Relaxed structures from a DFT study of Rh on Si's site at the 30° Shockley partial in Si (Fd-3m)

They can include metastable forms and reference structures, such as a clean host or a free molecule. Learned potentials proposed many of the starting structures, and made any amorphous part.

The defect in the dipole's cell (RhSi575, net moment 1 μB), relaxed in r2SCAN:
576
Lattice="20.5541 -18.8822 0.9265 19.5229 18.8822 -0.7957 0 0 15.3992" pbc="T T T"
Si 11.997 9.029 -0.306
Si 27.565 9.825 -0.272
Si 16.502 5.885 -0.151
Si 25.383 6.669 -0.178
Si 25.361 9.019 -0.188
Si 14.236 9.81 -0.195
Si 14.26 12.178 -0.178
Si 16.553 3.528 -0.087
Si 23.227 3.528 -0.073
Si 23.173 5.881 -0.126
Si 18.727 6.665 -0.123
Si 18.708 9.023 -0.138
Si 20.931 9.806 -0.135
Si 20.939 12.163 -0.106
Si 23.158 12.949 -0.132
Si 16.502 12.954 -0.114
Si 23.192 15.306 -0.065
Si 21.02 2.737 -0.048
Si 16.559 15.314 -0.041
Si 18.801 16.109 -0.016
Si 12.379 -0.411 0.138
Si 14.551 0.389 0.064
Si 21.12 0.383 0.06
Si 12.421 -2.779 0.26
Si 25.759 -2.747 0.254
Si 28.09 -6.66 0.41
Si 10.285 -6.035 0.429
Si 10.282 -3.726 0.432
Si 30.33 -3.443 0.446
Si 30.325 -5.835 0.508
Si 8.046 -6.726 0.552
Si 5.875 -2.771 0.67
Si 32.6 -2.715 0.83
Si 5.949 -0.389 0.851
Si 3.785 0.417 0.945
Si 39.551 -0.405 1.067
Si 37.36 0.399 1.119
Si 4.06 2.774 1.173
Si 32.82 -0.374 1.281
Si 6.33 3.533 1.25
Si 6.373 5.898 1.33
Si 33.115 3.609 1.43
Si 33.133 5.947 1.474
Si 8.624 6.649 1.526
Si 28.7 6.717 1.605
Si 28.682 9.055 1.624
Si 10.871 9.841 1.588
Si 9.185 -0.624 1.716
Si 10.951 2.694 1.683
Si 30.906 2.874 1.65
Si 13.138 5.879 1.684
Si 26.505 5.895 1.735
Si 15.362 9.029 1.74
Si 24.254 9.799 1.748
Si 13.175 3.516 1.763
Si 26.549 3.542 1.787
Si 19.844 5.878 1.811
Si 15.37 6.666 1.759
Si 22.061 6.662 1.8
Si 22.039 9.016 1.787
Si 17.593 9.809 1.785
Si 24.253 12.148 1.774
Si 17.608 12.169 1.813
Si 19.837 12.954 1.829
Si 28.83 -0.379 1.943
Si 24.479 0.388 1.939
Si 17.681 2.741 1.862
Si 24.351 2.742 1.852
Si 19.898 3.523 1.867
Si 19.887 15.312 1.901
Si 22.112 16.109 1.884
Si 15.596 -0.399 2.038
Si 22.274 -0.404 1.976
Si 11.246 0.367 2.036
Si 17.803 0.389 2.001
Si 17.964 -16.114 2.093
Si 20.189 -15.316 2.077
Si 20.237 -12.959 2.147
Si 20.177 -3.536 2.108
Si 15.723 -2.752 2.12
Si 22.395 -2.756 2.118
Si 15.821 -12.156 2.197
Si 22.466 -12.173 2.177
Si 15.817 -9.807 2.216
Si 22.482 -9.816 2.217
Si 18.032 -9.024 2.171
Si 18.013 -6.672 2.17
Si 24.707 -6.678 2.229
Si 13.566 -5.904 2.233
Si 20.23 -5.889 2.164
Si 13.525 -3.551 2.186
Si 26.902 -3.528 2.221
Si 11.38 -9.064 2.336
Si 24.714 -9.039 2.263
Si 26.939 -5.891 2.306
Si 9.169 -2.884 2.325
Si 29.126 -2.705 2.302
Si 30.89 0.614 2.262
Si 29.192 -9.851 2.418
Si 11.371 -6.727 2.365
Si 31.45 -6.658 2.467
Si 6.941 -5.956 2.497
Si 6.96 -3.617 2.545
Si 33.7 -5.904 2.664
Si 33.744 -3.539 2.738
Si 7.256 0.367 2.699
Si 36.013 -2.772 2.817
Si 2.715 -0.404 2.861
Si 0.525 0.403 2.912
Si 36.289 -0.416 3.038
Si 34.124 0.384 3.129
Si 7.478 2.707 3.155
Si 34.198 2.765 3.306
Si 32.026 6.716 3.419
Si 9.749 3.434 3.539
Si 29.791 3.716 3.542
Si 9.754 5.825 3.482
Si 29.787 6.024 3.541
Si 11.995 9.031 3.537
Si 11.989 6.649 3.581
Si 27.581 9.81 3.581
Si 14.319 2.735 3.729
Si 27.653 2.767 3.713
Si 16.496 5.882 3.701
Si 23.183 5.879 3.722
Si 18.723 6.664 3.728
Si 25.393 6.672 3.67
Si 18.709 9.022 3.712
Si 25.368 9.022 3.663
Si 14.233 9.814 3.652
Si 20.932 9.807 3.715
Si 14.254 12.184 3.676
Si 20.945 12.165 3.742
Si 16.496 12.956 3.741
Si 23.167 12.952 3.715
Si 27.695 0.399 3.84
Si 21.027 2.737 3.801
Si 16.545 3.524 3.767
Si 23.235 3.524 3.775
Si 16.548 15.316 3.818
Si 23.214 15.31 3.779
Si 18.788 16.109 3.84
Si 18.956 -0.4 3.917
Si 25.524 -0.402 3.913
Si 14.439 0.385 3.947
Si 21.161 0.383 3.899
Si 21.274 -16.111 3.996
Si 16.882 -15.313 4.042
Si 23.511 -15.306 4.034
Si 16.844 -3.535 4.044
Si 19.055 -2.755 4.024
Si 12.226 -0.429 4.045
Si 16.916 -12.957 4.104
Si 23.565 -12.939 4.115
Si 19.134 -12.169 4.079
Si 19.132 -9.813 4.093
Si 14.694 -9.026 4.142
Si 21.352 -9.029 4.144
Si 14.685 -6.677 4.146
Si 21.342 -6.677 4.099
Si 16.893 -5.885 4.091
Si 23.571 -5.903 4.138
Si 23.523 -3.547 4.067
Si 12.414 -2.775 4.119
Si 25.743 -2.75 4.108
Si 25.812 -12.182 4.174
Si 12.495 -9.834 4.232
Si 25.818 -9.818 4.212
Si 28.069 -9.04 4.318
Si 28.09 -6.661 4.258
Si 10.243 -5.915 4.288
Si 10.223 -3.554 4.297
Si 30.343 -3.453 4.29
Si 8.044 -6.726 4.404
Si 30.33 -5.842 4.353
Si 5.917 -2.79 4.512
Si 6.13 -0.428 4.637
Si 32.628 -2.733 4.66
Si 3.923 0.396 4.745
Si 30.934 0.61 4.718
Si 32.986 -0.402 5.029
Si 39.492 -0.403 4.957
Si 37.299 0.4 5.022
Si 4.083 2.76 5.006
Si 6.347 3.522 5.081
Si 6.386 5.89 5.168
Si 33.132 3.612 5.252
Si 33.138 5.949 5.32
Si 30.932 2.863 5.372
Si 8.633 6.647 5.369
Si 10.877 9.843 5.434
Si 10.923 2.681 5.547
Si 13.128 5.869 5.536
Si 28.696 6.72 5.505
Si 28.686 9.057 5.502
Si 13.159 3.501 5.617
Si 26.541 3.543 5.638
Si 26.499 5.896 5.593
Si 15.363 6.66 5.61
Si 22.063 6.662 5.646
Si 15.357 9.024 5.587
Si 22.038 9.015 5.635
Si 17.591 9.805 5.633
Si 24.253 9.797 5.598
Si 24.249 12.146 5.628
Si 28.986 -0.361 5.693
Si 17.686 2.741 5.708
Si 24.344 2.739 5.71
Si 19.901 3.524 5.714
Si 19.846 5.879 5.658
Si 17.612 12.165 5.66
Si 19.841 12.953 5.675
Si 19.895 15.312 5.743
Si 22.122 16.11 5.723
Si 15.631 -0.401 5.844
Si 17.829 0.388 5.822
Si 24.441 0.384 5.834
Si 20.181 -15.314 5.934
Si 22.245 -0.412 5.857
Si 17.954 -16.112 5.953
Si 20.234 -12.957 6
Si 15.824 -12.153 6.042
Si 17.992 -9.014 5.994
Si 17.999 -6.666 6.016
Si 20.224 -5.913 6.022
Si 13.532 -3.556 6.037
Si 20.172 -3.55 5.963
Si 15.729 -2.754 5.965
Si 22.387 -2.768 5.973
Si 11.089 0.348 5.986
Si 22.448 -12.139 6.051
Si 15.788 -9.807 6.058
Si 22.404 -9.758 6.139
Si 24.68 -9.031 6.137
Si 24.713 -6.674 6.078
Si 13.573 -5.908 6.079
Si 26.916 -3.516 6.066
Si 29.152 -2.692 6.137
Si 11.386 -9.068 6.168
Si 11.376 -6.731 6.167
Si 26.948 -5.882 6.153
Si 29.204 -9.852 6.259
Si 31.447 -6.656 6.32
Si 9.142 -2.873 6.303
Si 6.935 -5.959 6.352
Si 6.942 -3.621 6.424
Si 33.693 -5.897 6.522
Si 33.732 -3.528 6.604
Si 35.994 -2.762 6.677
Si 2.778 -0.401 6.657
Si 0.585 0.404 6.721
Si 7.09 0.396 6.652
Si 36.154 -0.398 6.934
Si 9.141 -0.621 6.96
Si 33.948 0.426 7.042
Si 7.449 2.725 7.025
Si 34.164 2.791 7.163
Si 9.748 5.831 7.336
Si 32.029 6.716 7.268
Si 9.733 3.442 7.395
Si 29.849 3.541 7.378
Si 29.83 5.903 7.384
Si 11.986 6.65 7.431
Si 11.996 9.03 7.385
Si 27.566 9.824 7.432
Si 16.501 5.886 7.549
Si 25.382 6.669 7.522
Si 25.362 9.018 7.514
Si 14.235 9.81 7.499
Si 14.26 12.178 7.52
Si 27.844 0.41 7.633
Si 14.332 2.736 7.575
Si 27.657 2.758 7.556
Si 16.552 3.529 7.614
Si 23.227 3.526 7.627
Si 23.173 5.879 7.574
Si 18.727 6.666 7.577
Si 18.708 9.023 7.562
Si 20.931 9.806 7.565
Si 20.939 12.163 7.594
Si 16.502 12.954 7.585
Si 23.158 12.95 7.567
Si 23.192 15.307 7.634
Si 25.629 -0.411 7.732
Si 21.019 2.735 7.652
Si 16.56 15.314 7.658
Si 18.802 16.11 7.682
Si 21.29 -16.108 7.838
Si 12.379 -0.411 7.838
Si 18.915 -0.406 7.779
Si 14.551 0.389 7.765
Si 21.119 0.38 7.76
Si 16.869 -15.304 7.895
Si 23.53 -15.317 7.864
Si 23.584 -12.958 7.945
Si 19.149 -12.133 7.921
Si 19.16 -9.755 7.868
Si 21.336 -6.797 7.925
Si 16.89 -5.892 7.948
Si 23.516 -3.568 7.915
Si 16.838 -3.539 7.899
Si 19.049 -2.761 7.874
Si 16.919 -12.94 7.955
Si 25.827 -12.191 8.013
Si 25.851 -9.823 8.044
Si 14.704 -9.031 8.006
Si 14.679 -6.682 8.002
Si 23.559 -5.945 7.988
Si 12.421 -2.779 7.962
Si 25.748 -2.767 7.954
Si 12.491 -9.82 8.09
Rh 21.363 -9.097 8.087
Si 28.09 -6.66 8.108
Si 10.286 -6.035 8.131
Si 10.283 -3.727 8.133
Si 30.33 -3.443 8.145
Si 28.089 -9.041 8.156
Si 30.325 -5.835 8.207
Si 8.046 -6.726 8.253
Si 5.876 -2.772 8.37
Si 32.6 -2.713 8.528
Si 5.951 -0.39 8.55
Si 3.787 0.413 8.642
Si 39.552 -0.403 8.765
Si 37.362 0.405 8.817
Si 4.065 2.768 8.865
Si 6.334 3.531 8.947
Si 32.822 -0.372 8.98
Si 6.381 5.896 9.026
Si 33.117 3.611 9.13
Si 33.137 5.95 9.173
Si 8.63 6.649 9.224
Si 30.908 2.876 9.349
Si 28.7 6.716 9.305
Si 28.687 9.054 9.328
Si 10.881 9.842 9.283
Si 9.185 -0.624 9.416
Si 10.95 2.694 9.382
Si 13.137 5.88 9.383
Si 26.505 5.893 9.435
Si 15.359 9.03 9.438
Si 24.253 9.799 9.448
Si 13.174 3.516 9.462
Si 26.548 3.539 9.486
Si 19.843 5.878 9.51
Si 15.369 6.667 9.459
Si 22.06 6.662 9.5
Si 22.037 9.016 9.487
Si 17.591 9.81 9.484
Si 24.253 12.148 9.474
Si 17.607 12.17 9.513
Si 19.837 12.955 9.528
Si 28.831 -0.378 9.643
Si 24.477 0.383 9.639
Si 17.681 2.74 9.561
Si 24.35 2.738 9.551
Si 19.898 3.523 9.567
Si 19.887 15.313 9.6
Si 22.111 16.11 9.583
Si 15.596 -0.401 9.739
Si 22.273 -0.411 9.675
Si 11.246 0.368 9.735
Si 17.803 0.385 9.7
Si 17.968 -16.106 9.791
Si 20.192 -15.301 9.772
Si 20.247 -12.938 9.839
Si 20.186 -3.564 9.796
Si 15.724 -2.755 9.823
Si 22.396 -2.767 9.816
Si 15.827 -12.152 9.896
Si 22.482 -12.17 9.87
Si 15.84 -9.806 9.909
Si 22.589 -9.809 9.942
Si 18.069 -9.019 9.853
Si 18.013 -6.673 9.871
Si 24.716 -6.686 9.93
Si 13.569 -5.906 9.937
Si 20.242 -5.935 9.851
Si 13.526 -3.553 9.888
Si 26.904 -3.529 9.921
Si 11.386 -9.065 10.043
Si 24.79 -9.042 9.99
Si 26.944 -5.89 10.006
Si 9.168 -2.884 10.025
Si 29.127 -2.704 10.001
Si 30.892 0.616 9.961
Si 29.207 -9.851 10.112
Si 11.373 -6.727 10.066
Si 31.453 -6.657 10.166
Si 6.941 -5.956 10.197
Si 6.96 -3.617 10.245
Si 33.702 -5.903 10.362
Si 33.746 -3.537 10.436
Si 7.257 0.366 10.398
Si 36.014 -2.77 10.516
Si 2.715 -0.402 10.56
Si 0.525 0.407 10.609
Si 36.291 -0.414 10.735
Si 34.126 0.386 10.829
Si 7.478 2.707 10.855
Si 34.201 2.767 11.005
Si 32.03 6.718 11.118
Si 9.749 3.434 11.239
Si 29.793 3.718 11.241
Si 9.755 5.825 11.182
Si 29.789 6.026 11.24
Si 11.996 9.031 11.238
Si 11.99 6.65 11.281
Si 27.58 9.81 11.281
Si 14.318 2.736 11.428
Si 27.655 2.768 11.413
Si 16.495 5.882 11.4
Si 23.182 5.879 11.421
Si 18.722 6.664 11.427
Si 25.393 6.672 11.369
Si 18.706 9.022 11.411
Si 25.367 9.022 11.362
Si 14.234 9.815 11.352
Si 20.93 9.807 11.414
Si 14.254 12.185 11.376
Si 20.944 12.165 11.442
Si 16.496 12.957 11.441
Si 23.166 12.952 11.415
Si 27.697 0.401 11.539
Si 21.027 2.736 11.499
Si 16.545 3.523 11.466
Si 23.235 3.524 11.474
Si 16.548 15.317 11.517
Si 23.213 15.311 11.479
Si 18.788 16.11 11.539
Si 18.961 -0.41 11.611
Si 25.525 -0.401 11.613
Si 14.438 0.385 11.646
Si 21.162 0.381 11.596
Si 21.275 -16.106 11.691
Si 16.885 -15.309 11.74
Si 23.52 -15.32 11.725
Si 16.849 -3.542 11.746
Si 19.062 -2.769 11.715
Si 12.225 -0.429 11.745
Si 16.922 -12.953 11.803
Si 23.583 -12.959 11.805
Si 19.142 -12.165 11.776
Si 19.161 -9.81 11.787
Si 14.725 -9.028 11.848
Si 21.386 -9.033 11.82
Si 14.693 -6.68 11.848
Si 21.356 -6.683 11.801
Si 16.902 -5.893 11.797
Si 23.581 -5.902 11.835
Si 23.527 -3.547 11.766
Si 12.414 -2.775 11.819
Si 25.746 -2.748 11.807
Si 25.827 -12.188 11.872
Si 12.516 -9.834 11.934
Si 25.891 -9.823 11.924
Si 28.118 -9.039 12.025
Si 28.099 -6.66 11.959
Si 10.243 -5.915 11.988
Si 10.223 -3.554 11.997
Si 30.346 -3.451 11.989
Si 8.044 -6.726 12.104
Si 30.335 -5.839 12.053
Si 5.916 -2.79 12.212
Si 6.131 -0.428 12.337
Si 32.63 -2.732 12.358
Si 3.923 0.394 12.447
Si 30.936 0.612 12.416
Si 32.987 -0.401 12.726
Si 39.492 -0.403 12.655
Si 37.299 0.4 12.721
Si 4.085 2.758 12.708
Si 6.348 3.519 12.783
Si 6.389 5.886 12.87
Si 33.134 3.614 12.951
Si 33.142 5.952 13.019
Si 30.934 2.865 13.071
Si 8.636 6.646 13.071
Si 10.888 9.843 13.142
Si 10.922 2.681 13.247
Si 13.127 5.869 13.237
Si 28.697 6.721 13.203
Si 28.689 9.058 13.199
Si 13.158 3.501 13.317
Si 26.542 3.545 13.337
Si 26.5 5.898 13.292
Si 15.362 6.66 13.31
Si 22.062 6.661 13.345
Si 15.356 9.024 13.288
Si 22.036 9.015 13.334
Si 17.59 9.805 13.333
Si 24.251 9.797 13.296
Si 24.248 12.146 13.327
Si 28.988 -0.358 13.392
Si 17.687 2.738 13.405
Si 24.345 2.743 13.409
Si 19.902 3.523 13.413
Si 19.846 5.879 13.357
Si 17.611 12.165 13.359
Si 19.841 12.953 13.375
Si 19.894 15.312 13.443
Si 22.122 16.11 13.424
Si 15.632 -0.402 13.543
Si 17.831 0.384 13.517
Si 24.444 0.389 13.533
Si 20.183 -15.314 13.632
Si 22.249 -0.406 13.555
Si 17.955 -16.113 13.651
Si 20.237 -12.956 13.698
Si 15.829 -12.152 13.742
Si 22.468 -12.171 13.726
Si 18.047 -9.025 13.72
Si 18.016 -6.673 13.723
Si 20.234 -5.894 13.716
Si 13.534 -3.557 13.735
Si 20.177 -3.541 13.661
Si 15.731 -2.755 13.663
Si 22.393 -2.758 13.67
Si 11.088 0.349 13.686
Si 15.829 -9.804 13.766
Si 22.494 -9.814 13.762
Si 24.728 -9.034 13.81
Si 24.719 -6.671 13.777
Si 13.575 -5.91 13.777
Si 26.92 -3.512 13.766
Si 29.156 -2.69 13.836
Si 11.39 -9.068 13.864
Si 11.378 -6.732 13.866
Si 26.953 -5.88 13.852
Si 29.221 -9.854 13.972
Si 31.449 -6.656 14.022
Si 9.141 -2.873 14.003
Si 6.934 -5.958 14.051
Si 6.941 -3.62 14.123
Si 33.694 -5.896 14.222
Si 33.732 -3.528 14.303
Si 35.994 -2.763 14.377
Si 2.777 -0.401 14.359
Si 0.584 0.402 14.42
Si 7.089 0.395 14.353
Si 36.153 -0.399 14.633
Si 9.14 -0.621 14.66
Si 33.945 0.422 14.742
Si 7.447 2.724 14.728
Si 34.159 2.784 14.863
Si 9.746 5.83 15.039
Si 32.03 6.717 14.966
Si 9.732 3.442 15.097
Si 29.851 3.544 15.077
Si 29.831 5.905 15.083
Si 11.985 6.649 15.134
Si 27.85 0.418 15.332
Si 14.332 2.736 15.273
Si 27.661 2.764 15.255
Si 25.638 -0.397 15.431
Si 21.289 -16.112 15.537
Si 18.915 -0.4 15.477
Si 16.862 -15.315 15.596
Si 23.529 -15.32 15.567
Si 23.581 -12.96 15.648
Si 19.132 -12.171 15.63
Si 19.146 -9.814 15.648
Si 16.893 -5.892 15.647
Si 16.84 -3.538 15.598
Si 23.533 -3.537 15.614
Si 19.048 -2.752 15.573
Si 16.909 -12.957 15.656
Si 25.824 -12.192 15.713
Si 25.845 -9.823 15.748
Si 14.707 -9.032 15.7
Si 21.37 -9.03 15.681
Si 14.682 -6.683 15.7
Si 21.355 -6.675 15.65
Si 23.582 -5.895 15.684
Si 12.493 -9.819 15.785
Si 28.085 -9.041 15.86
